Relaxed crystal structures

Cu2InAlS4 (I-4), relaxed in r2SCAN:
{"group": "I-4", "cell": {"a": 5.406, "c": 10.805}, "sites": [["Cu", "2a", 0, 0, 0], ["Cu", "2c", 0, 0.5, 0.25], ["In", "2b", 0, 0, 0.5], ["Al", "2d", 0, 0.5, 0.75], ["S", "8g", 0.2319, 0.2399, 0.8674]]}

Cu2GeS3 (Cc), relaxed in r2SCAN:
{"group": "Cc", "cell": {"a": 6.423, "b": 11.211, "c": 6.443, "beta": 109.05}, "sites": [["Cu", "4a", 0, 0.0848, 0], ["Cu", "4a", 0.0043, 0.2521, 0.4993], ["Ge", "4a", 0.02, 0.4126, 0.0186], ["S", "4a", 0.3796, 0.0824, 0.1328], ["S", "4a", 0.3807, 0.2471, 0.6259], ["S", "4a", 0.384, 0.4155, 0.1243]]}

Cu2HgIn2S5 (Cm), relaxed in r2SCAN:
{"group": "Cm", "cell": {"a": 20.693, "b": 3.966, "c": 5.594, "beta": 105.4}, "sites": [["Cu", "2a", 0, 0, 0], ["Cu", "2a", 0.1904, 0, 0.1943], ["Hg", "2a", 0.4031, 0, 0.4162], ["In", "2a", 0.5949, 0, 0.6054], ["In", "2a", 0.7924, 0, 0.8068], ["S", "2a", 0.0946, 0, 0.3321], ["S", "2a", 0.2857, 0, 0.526], ["S", "2a", 0.4997, 0, 0.7936], ["S", "2a", 0.6939, 0, 0.9818], ["S", "2a", 0.9012, 0, 0.1216]]}

Cu2CdSiS4 (Pmn21), relaxed in r2SCAN:
{"group": "Pmn2_1", "cell": {"a": 7.611, "b": 6.44, "c": 6.239}, "sites": [["Cu", "4b", 0.2484, 0.1752, 0], ["Cd", "2a", 0, 0.3468, 0.4969], ["Si", "2a", 0, 0.6809, 0.9934], ["S", "2a", 0, 0.359, 0.9042], ["S", "2a", 0, 0.7086, 0.3361], ["S", "4b", 0.2238, 0.8405, 0.8653]]}

CuIn2AsS2 (I-4m2), relaxed in r2SCAN:
{"group": "I-4m2", "cell": {"a": 4.098, "c": 16.815}, "sites": [["Cu", "2a", 0, 0, 0], ["In", "4e", 0, 0, 0.345], ["As", "2c", 0, 0.5, 0.25], ["S", "4f", 0, 0.5, 0.5676]]}

Cu2GeS3 (Imm2), relaxed in r2SCAN:
{"group": "Imm2", "cell": {"a": 11.105, "b": 3.748, "c": 5.277}, "sites": [["Ge", "2a", 0, 0, 0], ["Cu", "4c", 0.3334, 0, 0.0304], ["S", "2b", 0, 0.5, 0.2713], ["S", "4c", 0.1678, 0, 0.7742]]}

Cu2HgIn2S5 (C2), relaxed in r2SCAN:
{"group": "C2", "cell": {"a": 12.523, "b": 5.589, "c": 8.926, "beta": 134.94}, "sites": [["Hg", "2a", 0, 0, 0], ["Cu", "4c", 0.8035, -0.0435, 0.4065], ["In", "4c", 0.4088, -0.0434, 0.2109], ["S", "4c", 0.8765, 0.2148, 0.6641], ["S", "4c", 0.2922, 0.1858, 0.8833], ["S", "2b", 0, 0.7356, 0.5]]}
